Relaxed structures from a DFT study of these cases:
- the reaction Li* + CO(g) → Li(CO)* at a top Li atom (originally bonded to 5 F) on LiF(100)
- the reaction Li(CO)* + F* → Li vacancy + LiF(CO)(g) at a top Li atom (originally bonded to 5 F) on LiF(100)
- the reaction Li* + F* → Li vacancy + LiF(g) at a top Li atom (originally bonded to 5 F) on LiF(100)
- the reaction Li* + F* + CO(g) → Li vacancy + LiF(CO)(g) at a top Li atom (originally bonded to 5 F) on LiF(100)
- the etch reaction LiF(s) + CO(g) → LiF(CO)(g) of bulk LiF (Fm-3m)
- a top Li atom (originally bonded to 5 F) carrying 1 CO on LiF(100)

They can include metastable forms and reference structures, such as a clean host or a free molecule. Learned potentials proposed many of the starting structures, and made any amorphous part.

A slab (1 C, 75 F, 75 Li and 1 O atoms), relaxed in r2SCAN+rVV10 with the first 60 atoms held:
152
Lattice="11.5842 0 0 -5.4514 10.2214 0 0 0 27.5" pbc="T T F"
F 0 0 6
F 2.726 0.682 6
F 5.452 1.363 6
F 8.177 2.044 6
F -0.681 2.726 6
F 2.045 3.407 6
F 4.77 4.088 6
F 7.496 4.77 6
F -1.363 5.451 6
F 1.363 6.133 6
F 4.089 6.814 6
F 6.814 7.496 6
F -2.044 8.177 6
F 0.682 8.859 6
F 3.407 9.54 6
Li 7.155 0.34 6.057
Li 9.881 1.022 6.057
Li 1.022 1.703 6.057
Li 3.748 2.385 6.057
Li 6.473 3.066 6.057
Li 9.199 3.748 6.058
Li 0.341 4.429 6.057
Li 3.066 5.111 6.057
Li 5.792 5.792 6.057
Li -3.066 6.473 6.057
Li -0.341 7.155 6.058
Li 2.385 7.836 6.057
Li 5.111 8.518 6.057
Li -3.748 9.199 6.057
Li -1.022 9.881 6.058
Li 0 0 7.998
F 7.155 0.341 8.009
Li 2.725 0.681 7.998
F 9.881 1.022 8.008
Li 5.451 1.363 7.999
F 1.023 1.704 8.008
Li 8.177 2.044 7.998
F 3.748 2.385 8.009
Li -0.682 2.725 7.998
F 6.474 3.067 8.008
Li 2.044 3.407 7.998
F 9.2 3.748 8.008
Li 4.77 4.088 7.998
F 0.341 4.429 8.008
Li 7.495 4.77 7.998
F 3.067 5.111 8.009
Li -1.363 5.451 7.998
F 5.793 5.792 8.008
Li 1.363 6.133 7.998
F -3.066 6.474 8.008
Li 4.088 6.814 7.998
F -0.34 7.155 8.008
Li 6.814 7.495 7.998
F 2.385 7.837 8.009
Li -2.045 8.177 7.998
F 5.111 8.518 8.008
Li 0.681 8.858 7.998
F -3.747 9.199 8.008
Li 3.407 9.54 7.998
F -1.022 9.881 8.008
F 0 0 9.993
Li 7.155 0.341 9.993
F 2.726 0.682 9.993
Li 9.881 1.022 9.993
F 5.452 1.363 9.993
Li 1.022 1.703 9.992
F 8.177 2.044 9.993
Li 3.749 2.386 9.994
F -0.681 2.725 9.993
Li 6.473 3.067 9.994
F 2.045 3.407 9.993
Li 9.199 3.748 9.994
F 4.771 4.089 9.995
Li 0.341 4.429 9.993
F 7.495 4.77 9.995
Li 3.068 5.111 9.994
F -1.363 5.451 9.993
Li 5.792 5.792 9.998
F 1.363 6.133 9.993
Li -3.067 6.474 9.994
F 4.09 6.814 9.995
Li -0.341 7.155 9.992
F 6.814 7.495 9.995
Li 2.386 7.836 9.994
F -2.044 8.177 9.993
Li 5.111 8.517 9.994
F 0.682 8.859 9.993
Li -3.748 9.199 9.994
F 3.407 9.54 9.993
Li -1.022 9.881 9.993
Li 0.001 0 11.988
F 7.155 0.341 11.978
Li 2.726 0.681 11.987
F 9.881 1.022 11.978
Li 5.451 1.363 11.989
F 1.022 1.704 11.978
Li 8.178 2.045 11.988
F 3.747 2.385 11.978
Li -0.682 2.726 11.987
F 6.473 3.065 11.979
Li 2.043 3.405 11.986
F 9.201 3.747 11.976
Li 4.774 4.093 11.995
F 0.341 4.429 11.977
Li 7.493 4.773 11.994
F 3.066 5.11 11.978
Li -1.363 5.451 11.988
F 5.792 5.792 11.992
Li 1.361 6.134 11.986
F -3.064 6.474 11.978
Li 4.094 6.812 11.994
F -0.34 7.155 11.977
Li 6.813 7.492 11.995
F 2.385 7.836 11.978
Li -2.044 8.177 11.988
F 5.11 8.518 11.979
Li 0.682 8.859 11.987
F -3.747 9.201 11.977
Li 3.407 9.54 11.988
F -1.021 9.881 11.978
Li 7.156 0.341 13.929
Li 9.88 1.023 13.929
Li 1.021 1.704 13.929
Li 3.746 2.381 13.928
Li 6.476 3.065 13.927
Li 9.2 3.748 13.928
Li 0.338 4.429 13.928
Li 3.057 5.108 13.914
Li -3.063 6.474 13.93
Li -0.341 7.155 13.929
Li 2.381 7.839 13.928
Li 5.113 8.521 13.926
Li -3.747 9.2 13.928
Li -1.021 9.88 13.929
F -0.001 0.003 13.99
F 2.726 0.682 13.989
F 5.452 1.361 13.991
F 8.177 2.042 13.99
F -0.682 2.726 13.989
F 2.041 3.407 13.988
F 4.76 4.078 13.995
F 7.507 4.763 13.983
F -1.361 5.452 13.989
Li 5.815 5.798 13.995
F 1.361 6.132 13.988
F 4.075 6.819 13.995
F 6.821 7.508 13.983
F -2.041 8.178 13.989
F 0.683 8.858 13.989
F 3.407 9.541 13.991
C 5.296 5.684 16.398
O 4.583 5.528 17.255

A slab (1 C, 75 F, 75 Li and 1 O atoms), relaxed in r2SCAN+rVV10 with the first 60 atoms held:
152
Lattice="11.5842 0 0 -5.4514 10.2214 0 0 0 27.5" pbc="T T F"
F 0 0 6
F 2.726 0.682 6
F 5.452 1.363 6
F 8.177 2.044 6
F -0.681 2.726 6
F 2.045 3.407 6
F 4.77 4.088 6
F 7.496 4.77 6
F -1.363 5.451 6
F 1.363 6.133 6
F 4.089 6.814 6
F 6.814 7.496 6
F -2.044 8.177 6
F 0.682 8.859 6
F 3.407 9.54 6
Li 7.155 0.34 6.057
Li 9.881 1.022 6.057
Li 1.022 1.703 6.057
Li 3.748 2.385 6.057
Li 6.473 3.066 6.057
Li 9.199 3.748 6.058
Li 0.341 4.429 6.057
Li 3.066 5.111 6.057
Li 5.792 5.792 6.057
Li -3.066 6.473 6.057
Li -0.341 7.155 6.058
Li 2.385 7.836 6.057
Li 5.111 8.518 6.057
Li -3.748 9.199 6.057
Li -1.022 9.881 6.058
Li 0 0 7.998
F 7.155 0.341 8.009
Li 2.725 0.681 7.998
F 9.881 1.022 8.008
Li 5.451 1.363 7.999
F 1.023 1.704 8.008
Li 8.177 2.044 7.998
F 3.748 2.385 8.009
Li -0.682 2.725 7.998
F 6.474 3.067 8.008
Li 2.044 3.407 7.998
F 9.2 3.748 8.008
Li 4.77 4.088 7.998
F 0.341 4.429 8.008
Li 7.495 4.77 7.998
F 3.067 5.111 8.009
Li -1.363 5.451 7.998
F 5.793 5.792 8.008
Li 1.363 6.133 7.998
F -3.066 6.474 8.008
Li 4.088 6.814 7.998
F -0.34 7.155 8.008
Li 6.814 7.495 7.998
F 2.385 7.837 8.009
Li -2.045 8.177 7.998
F 5.111 8.518 8.008
Li 0.681 8.858 7.998
F -3.747 9.199 8.008
Li 3.407 9.54 7.998
F -1.022 9.881 8.008
F 0 -0.001 9.994
Li 7.155 0.341 9.992
F 2.726 0.682 9.994
Li 9.881 1.022 9.992
F 5.452 1.363 9.994
Li 1.023 1.703 9.992
F 8.177 2.044 9.994
Li 3.749 2.386 9.994
F -0.681 2.726 9.993
Li 6.473 3.068 9.994
F 2.045 3.407 9.993
Li 9.198 3.748 9.993
F 4.771 4.09 9.996
Li 0.341 4.43 9.992
F 7.495 4.77 9.995
Li 3.068 5.111 9.993
F -1.363 5.452 9.993
Li 5.793 5.792 9.997
F 1.364 6.133 9.993
Li -3.068 6.474 9.994
F 4.09 6.814 9.995
Li -0.341 7.155 9.992
F 6.814 7.495 9.995
Li 2.387 7.835 9.994
F -2.045 8.177 9.994
Li 5.111 8.517 9.994
F 0.681 8.859 9.994
Li -3.748 9.198 9.994
F 3.407 9.54 9.994
Li -1.022 9.881 9.992
Li 0.001 0.001 11.987
F 7.155 0.341 11.978
Li 2.725 0.681 11.987
F 9.88 1.022 11.978
Li 5.451 1.363 11.988
F 1.021 1.704 11.977
Li 8.178 2.044 11.987
F 3.747 2.385 11.978
Li -0.682 2.726 11.988
F 6.473 3.065 11.98
Li 2.043 3.406 11.986
F 9.201 3.747 11.977
Li 4.774 4.095 11.997
F 0.341 4.429 11.977
Li 7.492 4.773 11.996
F 3.066 5.111 11.978
Li -1.363 5.451 11.987
F 5.792 5.792 11.991
Li 1.362 6.134 11.986
F -3.065 6.474 11.979
Li 4.095 6.811 11.997
F -0.34 7.155 11.977
Li 6.813 7.491 11.996
F 2.386 7.837 11.978
Li -2.045 8.178 11.988
F 5.11 8.518 11.979
Li 0.681 8.859 11.987
F -3.747 9.201 11.977
Li 3.407 9.54 11.988
F -1.022 9.881 11.978
Li 7.156 0.34 13.928
Li 9.88 1.023 13.927
Li 1.02 1.704 13.928
Li 3.745 2.382 13.926
Li 6.476 3.064 13.924
Li 9.2 3.747 13.926
Li 0.339 4.429 13.928
Li 3.059 5.108 13.916
Li -3.063 6.474 13.927
Li -0.341 7.155 13.927
Li 2.382 7.838 13.926
Li 5.113 8.523 13.922
Li -3.747 9.201 13.927
Li -1.021 9.88 13.928
F -0.001 0.003 13.989
F 2.725 0.682 13.99
F 5.452 1.361 13.99
F 8.178 2.041 13.989
F -0.682 2.725 13.989
F 2.04 3.407 13.988
F 4.76 4.079 13.997
F 7.508 4.762 13.984
F -1.361 5.452 13.99
Li 5.813 5.795 14.007
F 1.36 6.132 13.987
F 4.077 6.82 13.997
F 6.822 7.51 13.984
F -2.041 8.178 13.989
F 0.682 8.859 13.989
F 3.407 9.541 13.99
C 5.381 5.757 16.404
O 4.77 5.69 17.347

A molecule (1 C, 1 F, 1 Li and 1 O atoms), relaxed in r2SCAN+rVV10:
4
pbc="F F F"
Li -0.659 0.902 0.983
F 0.937 0.739 0.929
C -0.449 -0.499 -0.613
O 0.171 -1.141 -1.3
